Relaxed point defects in AgCd2AlO4 (I-42m)

Each is one defect in a periodic cell, named by the atoms that it adds and removes. Nearby atoms may have rearranged, and its site needn't be the most stable one. Unless it was free, the lattice is the bulk crystal's, which may come from another functional.

Cd in place of one Ag atom (Ag7Al8Cd17O32, charge +1), loosely relaxed in r2SCAN:
64
Lattice="-10.2303 0 0 0 -10.2303 0 -5.1152 -5.1152 8.7569" pbc="T T T"
Ag -5.111 -10.232 0.019
Al -7.714 -7.717 0.011
Ag -10.229 -5.119 0.046
Al -2.514 -2.514 0.011
O -1.442 -8.787 0.923
O -8.789 -1.442 0.923
O -6.669 -8.734 0.996
O -8.731 -6.67 0.994
O -3.552 -6.68 0.977
O -6.677 -3.551 0.979
O -1.495 -3.562 0.992
O -3.557 -1.5 0.999
Cd -7.659 -5.136 2.15
Cd -2.572 -5.093 2.148
Cd -7.655 -10.254 2.238
Cd -2.575 -10.203 2.238
Cd -10.254 -7.654 2.238
Cd -5.137 -7.661 2.15
Cd -10.207 -2.574 2.239
Cd -5.092 -2.572 2.151
O -11.252 -11.251 3.366
O -6.119 -11.296 3.379
O -9.211 -9.21 3.36
O -4.109 -9.162 3.383
O -11.298 -6.12 3.379
O -6.141 -6.142 3.382
O -9.164 -4.109 3.379
O -4.085 -4.089 3.385
Ag -7.666 -12.793 4.406
Al -10.231 -10.228 4.38
Al -5.116 -10.229 4.365
Ag -12.796 -7.663 4.399
Ag -7.681 -7.679 4.368
Al -10.231 -5.114 4.363
Al -5.116 -5.114 4.387
Ag -2.551 -2.548 4.362
O -9.2 -11.259 5.38
O -4.049 -11.223 5.36
O -11.261 -9.199 5.38
O -6.187 -9.234 5.354
O -9.237 -6.184 5.355
O -4.108 -6.125 5.432
O -6.128 -4.102 5.425
O -11.225 -4.046 5.355
Cd -5.093 -12.73 6.502
Cd -5.135 -7.736 6.501
Cd -12.728 -5.094 6.499
Cd -7.731 -5.139 6.498
Cd -10.21 -12.776 6.601
Cd -12.776 -10.212 6.604
Cd -7.684 -10.25 6.604
Cd -10.251 -7.684 6.603
O -13.908 -13.909 7.815
O -8.68 -13.849 7.753
O -11.808 -11.81 7.755
O -6.613 -11.781 7.752
O -13.847 -8.679 7.754
O -8.651 -8.65 7.754
O -11.781 -6.61 7.757
O -6.551 -6.552 7.815
Al -7.634 -12.827 8.738
Al -12.827 -7.633 8.74
Cd -5.115 -5.114 8.732
Ag -10.229 -10.23 8.755

Cd in place of one Al atom (Ag8Al7Cd17O32, charge -1), loosely relaxed in r2SCAN:
64
Lattice="-10.2303 0 0 0 -10.2303 0 -5.1152 -5.1152 8.7569" pbc="T T T"
Ag -5.113 -10.229 0.006
Al -2.545 -7.685 0.03
Ag -10.23 -5.114 0.007
Al -7.688 -2.542 0.029
Ag -10.232 -10.23 0.062
O -6.585 -8.662 0.924
O -8.673 -6.587 0.93
O -1.565 -3.643 0.928
O -3.643 -1.558 0.934
O -3.598 -6.633 0.973
O -6.636 -3.596 0.974
O -1.532 -8.699 1.054
O -8.7 -1.529 1.053
Cd -7.594 -10.21 2.126
Cd -2.637 -10.238 2.142
Cd -10.221 -7.595 2.139
Cd -10.247 -2.634 2.131
Cd -5.113 -7.658 2.181
Cd -7.662 -5.113 2.177
Cd -2.571 -5.118 2.178
Cd -5.119 -2.57 2.176
O -11.533 -11.531 3.207
O -8.925 -8.925 3.205
O -6.116 -11.254 3.354
O -4.115 -9.193 3.368
O -11.266 -6.116 3.363
O -6.124 -6.119 3.359
O -9.206 -4.114 3.357
O -4.113 -4.109 3.358
Cd -10.212 -10.244 4.317
Ag -7.595 -2.633 4.333
Al -5.12 -10.226 4.379
Ag -2.635 -7.59 4.403
Al -10.235 -5.112 4.379
Al -5.121 -5.11 4.384
Ag -7.595 -7.59 4.468
Ag -2.641 -2.636 4.456
O -4.123 -11.254 5.404
O -6.119 -9.203 5.405
O -9.208 -6.107 5.405
O -4.112 -6.118 5.405
O -11.26 -4.114 5.403
O -6.131 -4.098 5.398
O -8.946 -11.517 5.521
O -11.494 -8.965 5.506
Cd -10.212 -12.85 6.614
Cd -5.112 -12.796 6.581
Cd -7.614 -10.251 6.617
Cd -12.85 -10.205 6.601
Cd -5.123 -7.662 6.582
Cd -10.253 -7.611 6.607
Cd -12.799 -5.11 6.583
Cd -7.663 -5.118 6.579
O -11.768 -11.758 7.702
O -8.701 -8.694 7.708
O -8.666 -13.867 7.82
O -13.83 -13.827 7.789
O -6.591 -11.794 7.823
O -13.868 -8.663 7.818
O -11.795 -6.591 7.821
O -6.635 -6.63 7.789
Ag -10.232 -10.23 8.646
Al -12.778 -12.769 8.729
Al -7.689 -7.682 8.733

Al in place of one O atom (Ag8Al9Cd16O31, charge +3), loosely relaxed in r2SCAN:
64
Lattice="-10.2303 0 0 0 -10.2303 0 -5.1152 -5.1152 8.7569" pbc="T T T"
Ag -5.091 -10.272 0.148
Al -2.379 -7.876 0.086
Al -7.88 -2.363 0.108
Al -2.531 -2.546 0.327
O -8.735 -6.679 0.849
O -1.224 -9.051 0.949
O -6.678 -8.739 0.862
Al -10.698 -10.698 1.032
O -9.047 -1.204 0.963
O -3.324 -6.964 1.239
O -1.488 -3.578 1.295
O -6.975 -3.31 1.266
O -3.589 -1.501 1.27
Cd -5.227 -7.589 2.072
Cd -7.618 -5.226 2.055
Cd -7.792 -9.956 2.338
Cd -9.95 -7.789 2.314
Cd -2.527 -5.241 2.272
Cd -5.226 -2.56 2.283
Cd -2.871 -10.103 2.519
Cd -10.137 -2.862 2.579
O -10.95 -10.927 2.844
O -4.158 -4.181 3.341
O -6.212 -11.089 3.379
O -11.081 -6.235 3.384
O -6.277 -6.259 3.471
O -4.256 -8.918 3.562
O -8.919 -4.262 3.579
Ag -8.007 -7.998 4.233
Ag -7.545 -2.523 4.205
Al -10.208 -10.188 4.325
Ag -2.527 -7.539 4.262
Al -5.24 -10.075 4.446
Al -5.188 -5.189 4.368
Al -10.077 -5.259 4.451
Ag -2.709 -2.702 4.523
O -11.107 -4.03 5.24
O -9.229 -11.272 5.266
O -4.014 -11.095 5.252
O -11.256 -9.194 5.29
O -6.128 -4.114 5.445
O -6.323 -9.172 5.523
O -9.171 -6.333 5.537
O -4.135 -6.147 5.452
Cd -5.154 -12.554 6.4
Cd -12.554 -5.176 6.399
Cd -10.136 -12.814 6.632
Cd -12.794 -10.119 6.639
Cd -5.178 -7.701 6.594
Cd -7.702 -5.149 6.563
Cd -7.78 -10.321 6.701
Cd -10.311 -7.766 6.759
O -13.551 -13.568 7.297
Ag -4.89 -4.89 7.474
O -8.633 -13.901 7.84
O -6.616 -11.828 7.838
O -11.587 -11.593 7.841
O -11.835 -6.612 7.85
O -13.902 -8.623 7.864
O -8.614 -8.637 7.965
O -6.45 -6.457 8.424
Al -12.731 -12.734 8.62
Ag -10.119 -10.167 8.616
Ag -5.161 -10.204 8.66

Al in place of one Ag atom (Ag7Al9Cd16O32, charge +2), loosely relaxed in r2SCAN:
64
Lattice="-10.2303 0 0 0 -10.2303 0 -5.1152 -5.1152 8.7569" pbc="T T T"
Ag -5.115 -10.232 0.044
Al -0.001 -10.227 0.002
Al -7.863 -7.862 0.02
Ag -5.116 -5.115 0.005
Al -2.366 -2.366 0.02
Ag -10.23 -5.117 0.06
O -1.185 -9.044 0.788
O -9.049 -1.181 0.787
O -6.75 -8.814 0.993
O -8.817 -6.753 0.994
O -3.422 -6.809 0.965
O -1.415 -3.48 0.992
O -6.813 -3.417 0.967
O -3.476 -1.413 0.993
Cd -5.14 -7.714 2.049
Cd -7.711 -5.14 2.044
Cd -2.516 -5.091 2.048
Cd -5.088 -2.518 2.042
Cd -7.708 -10.254 2.333
Cd -2.519 -10.206 2.334
Cd -10.252 -7.711 2.336
Cd -10.207 -2.521 2.332
O -6.15 -6.15 3.214
O -4.081 -4.081 3.212
O -6.113 -11.3 3.362
O -4.11 -9.158 3.368
O -11.303 -6.12 3.368
O -9.162 -4.117 3.361
O -11.242 -11.245 3.513
O -9.215 -9.219 3.513
Al -5.117 -5.113 4.209
Ag -7.734 -12.727 4.332
Ag -12.723 -7.739 4.337
Al -5.115 -10.229 4.358
Al -10.232 -5.115 4.358
Ag -12.842 -12.841 4.473
Ag -7.619 -7.62 4.473
Al -10.23 -10.231 4.558
O -4.103 -6.128 5.252
O -6.13 -4.1 5.251
O -4.054 -11.226 5.364
O -6.177 -9.233 5.361
O -9.234 -6.177 5.363
O -11.228 -4.053 5.362
O -9.195 -11.265 5.558
O -11.259 -9.201 5.563
Cd -5.1 -12.812 6.406
Cd -5.131 -7.648 6.408
Cd -12.813 -5.099 6.405
Cd -7.648 -5.133 6.407
Cd -10.209 -12.845 6.709
Cd -7.616 -10.251 6.71
Cd -12.847 -10.208 6.712
Cd -10.251 -7.615 6.712
O -11.989 -11.988 7.695
O -8.468 -8.468 7.692
O -8.596 -13.94 7.758
O -6.521 -11.863 7.758
O -13.94 -8.595 7.76
O -11.866 -6.52 7.76
O -14.179 -14.177 7.979
O -6.281 -6.28 7.979
Al -7.494 -12.966 8.723
Al -12.971 -7.489 8.724

Al in place of one Cd atom (Ag8Al9Cd15O32, charge +1), loosely relaxed in r2SCAN:
64
Lattice="-10.2303 0 0 0 -10.2303 0 -5.1152 -5.1152 8.7569" pbc="T T T"
Al -7.772 -7.776 0.049
Al -7.69 -2.535 0.05
Al -2.462 -7.565 0.051
Al -2.543 -2.571 0.05
Ag -5.129 -10.238 0.151
Ag -5.096 -5.105 0.154
O -6.68 -8.77 1.009
O -3.548 -6.572 1.016
O -6.654 -3.613 0.999
O -3.577 -1.495 1.003
O -1.533 -3.599 1.065
O -8.697 -1.51 1.067
O -1.332 -8.364 1.205
O -8.898 -6.981 1.206
Cd -2.497 -10.123 2.072
Cd -5.116 -7.672 2.12
Cd -7.734 -5.219 2.064
Al -10.231 -7.672 2.192
Cd -10.23 -2.556 2.218
Cd -5.118 -2.553 2.203
Cd -7.783 -10.174 2.291
Cd -2.448 -5.162 2.291
O -9.525 -8.991 3.188
O -10.936 -6.35 3.186
O -11.318 -11.217 3.342
O -4.07 -9.196 3.299
O -6.161 -6.144 3.295
O -9.139 -4.124 3.339
O -6.178 -11.237 3.372
O -4.055 -4.099 3.371
Al -5.096 -10.207 4.322
Al -10.336 -10.135 4.322
Al -10.126 -5.202 4.319
Al -5.138 -5.129 4.318
Ag -7.698 -2.559 4.313
Ag -2.533 -2.549 4.303
Ag -12.837 -7.692 4.531
Ag -7.622 -7.65 4.527
O -9.268 -11.174 5.294
O -4.076 -11.226 5.346
O -6.143 -9.178 5.322
O -4.089 -6.161 5.316
O -11.191 -4.165 5.293
O -6.158 -4.116 5.345
O -11.32 -9.151 5.403
O -9.142 -6.189 5.399
Cd -5.115 -12.787 6.46
Cd -7.71 -10.219 6.511
Cd -12.749 -5.125 6.506
Cd -10.232 -12.785 6.578
Cd -12.784 -10.267 6.61
Cd -10.23 -7.67 6.647
Cd -5.116 -7.668 6.558
Cd -7.68 -5.075 6.611
O -13.868 -13.876 7.722
O -6.589 -11.695 7.729
O -8.615 -13.744 7.836
O -11.845 -11.825 7.84
O -13.839 -8.706 7.819
O -8.667 -8.699 7.77
O -11.793 -6.642 7.769
O -6.623 -6.631 7.821
Ag -5.143 -10.174 8.486
Ag -5.08 -5.167 8.492

Ag in place of one O atom (Ag9Al8Cd16O31, charge +2, atomic moments summing to 0.8 μB), loosely relaxed in r2SCAN:
64
Lattice="-10.2311 0 0 0 -10.2311 0 -5.1156 -5.1156 8.7555" pbc="T T T"
Al -2.562 -7.657 0.004
Al -2.59 -2.53 0.011
Al -7.8 -7.623 0.111
Ag -0.08 -5.006 0.127
Ag -10.178 -10.205 0.5
O -8.674 -1.555 0.945
O -1.561 -8.732 0.997
O -3.604 -6.651 0.999
O -8.868 -6.534 1.003
O -6.679 -3.63 1
O -3.721 -1.55 0.964
O -1.571 -3.527 1.051
Cd -6.733 -10.667 1.245
O -6.941 -8.543 1.364
Cd -2.684 -10.262 2.148
Cd -10.362 -7.591 2.221
Cd -5.148 -7.587 2.216
Cd -2.534 -5.15 2.174
Cd -5.067 -2.756 2.231
Cd -10.202 -2.558 2.209
Cd -7.716 -5.12 2.25
Ag -8.493 -9.405 2.975
O -11.35 -11.275 3.338
O -6.14 -11.258 3.253
O -4.137 -9.179 3.345
O -6.181 -6.102 3.444
O -11.286 -6.127 3.497
O -9.219 -4.054 3.474
O -3.988 -4.142 3.455
Ag -7.683 -2.451 4.115
Al -5.174 -10.215 4.315
Ag -2.688 -7.63 4.35
Al -5.113 -5.094 4.418
Ag -12.809 -12.782 4.479
Al -10.437 -10.339 4.468
Al -10.249 -5.081 4.468
Ag -7.664 -7.528 4.698
O -4.177 -11.246 5.346
O -11.363 -9.171 5.344
O -6.253 -9.178 5.277
O -6.128 -3.963 5.31
O -9.26 -11.224 5.377
O -4.163 -6.153 5.461
O -9.202 -6.111 5.474
O -11.283 -4.076 5.481
Cd -7.498 -5.055 6.541
Cd -5.1 -12.785 6.628
Cd -10.285 -12.736 6.624
Cd -12.849 -10.33 6.566
Cd -7.668 -10.279 6.579
Cd -10.253 -7.748 6.55
Cd -5.2 -7.703 6.606
Cd -12.877 -5.094 6.583
O -8.667 -13.776 7.699
O -13.841 -8.745 7.664
O -8.686 -8.709 7.746
O -6.629 -11.74 7.798
O -6.632 -6.586 7.841
O -13.846 -13.836 7.857
O -11.802 -11.764 7.892
O -11.75 -6.624 7.851
Ag -9.93 -5.247 8.135
Ag -10.226 -10.213 8.604
Al -12.834 -7.794 8.704

Al in place of one O atom (Ag8Al9Cd16O31, charge +5), loosely relaxed in r2SCAN:
64
Lattice="-10.2311 0 0 0 -10.2311 0 -5.1156 -5.1156 8.7555" pbc="T T T"
Ag -10.048 -5.118 0.129
Al -2.626 -2.482 0.098
Ag -10.267 -10.218 0.368
O -6.373 -8.546 0.527
O -3.505 -6.517 0.7
O -1.56 -3.704 0.836
O -6.686 -3.529 0.979
O -8.829 -1.604 1.005
O -1.538 -8.703 1.089
O -8.572 -6.689 1.086
Cd -7.396 -10.272 1.181
O -3.594 -1.592 1.268
Cd -4.976 -7.605 1.942
Cd -10.344 -7.409 2.011
Cd -2.686 -5.061 2.171
Cd -7.647 -5.031 2.183
Cd -10.324 -2.711 2.173
Cd -2.492 -10.25 2.3
Cd -5.267 -2.539 2.293
O -6.094 -6.256 3.241
O -6.455 -10.771 3.271
O -4.048 -9.063 3.286
O -11.22 -11.387 3.438
O -11.362 -6.085 3.351
O -9.232 -4.149 3.418
O -4.179 -4.069 3.381
Al -5.004 -10.124 4.232
Ag -2.621 -7.534 4.31
Ag -7.73 -7.131 4.289
Al -5.17 -5.174 4.32
Al -10.305 -5.152 4.401
Al -7.477 -10.013 4.465
Ag -12.777 -2.766 4.543
Ag -7.884 -2.72 4.568
Al -10.54 -10.443 4.661
O -4.136 -11.38 5.044
O -8.89 -10.689 5.101
O -6.278 -4.146 5.242
O -6.193 -9.324 5.397
O -11.386 -9.155 5.36
O -9.338 -6.307 5.362
O -4.214 -6.185 5.388
O -11.242 -4.129 5.483
Cd -5.069 -12.924 6.379
Cd -13.088 -10.179 6.387
Cd -7.703 -5.224 6.516
Cd -12.924 -5.138 6.522
Cd -10.449 -7.668 6.682
Cd -5.281 -7.585 6.657
Cd -10.387 -13.052 7
O -11.911 -11.621 7.504
Cd -7.584 -10.187 7.466
O -8.582 -13.865 7.697
O -6.416 -11.886 7.746
O -13.919 -8.684 7.674
O -13.888 -13.836 7.796
O -8.822 -8.55 7.818
O -11.876 -6.508 7.916
O -6.704 -6.538 7.907
Al -12.822 -12.686 8.599
Al -7.562 -12.846 8.696
Ag -10.432 -10.212 8.651
Al -12.904 -7.717 8.722
Ag -9.881 -5.294 8.734
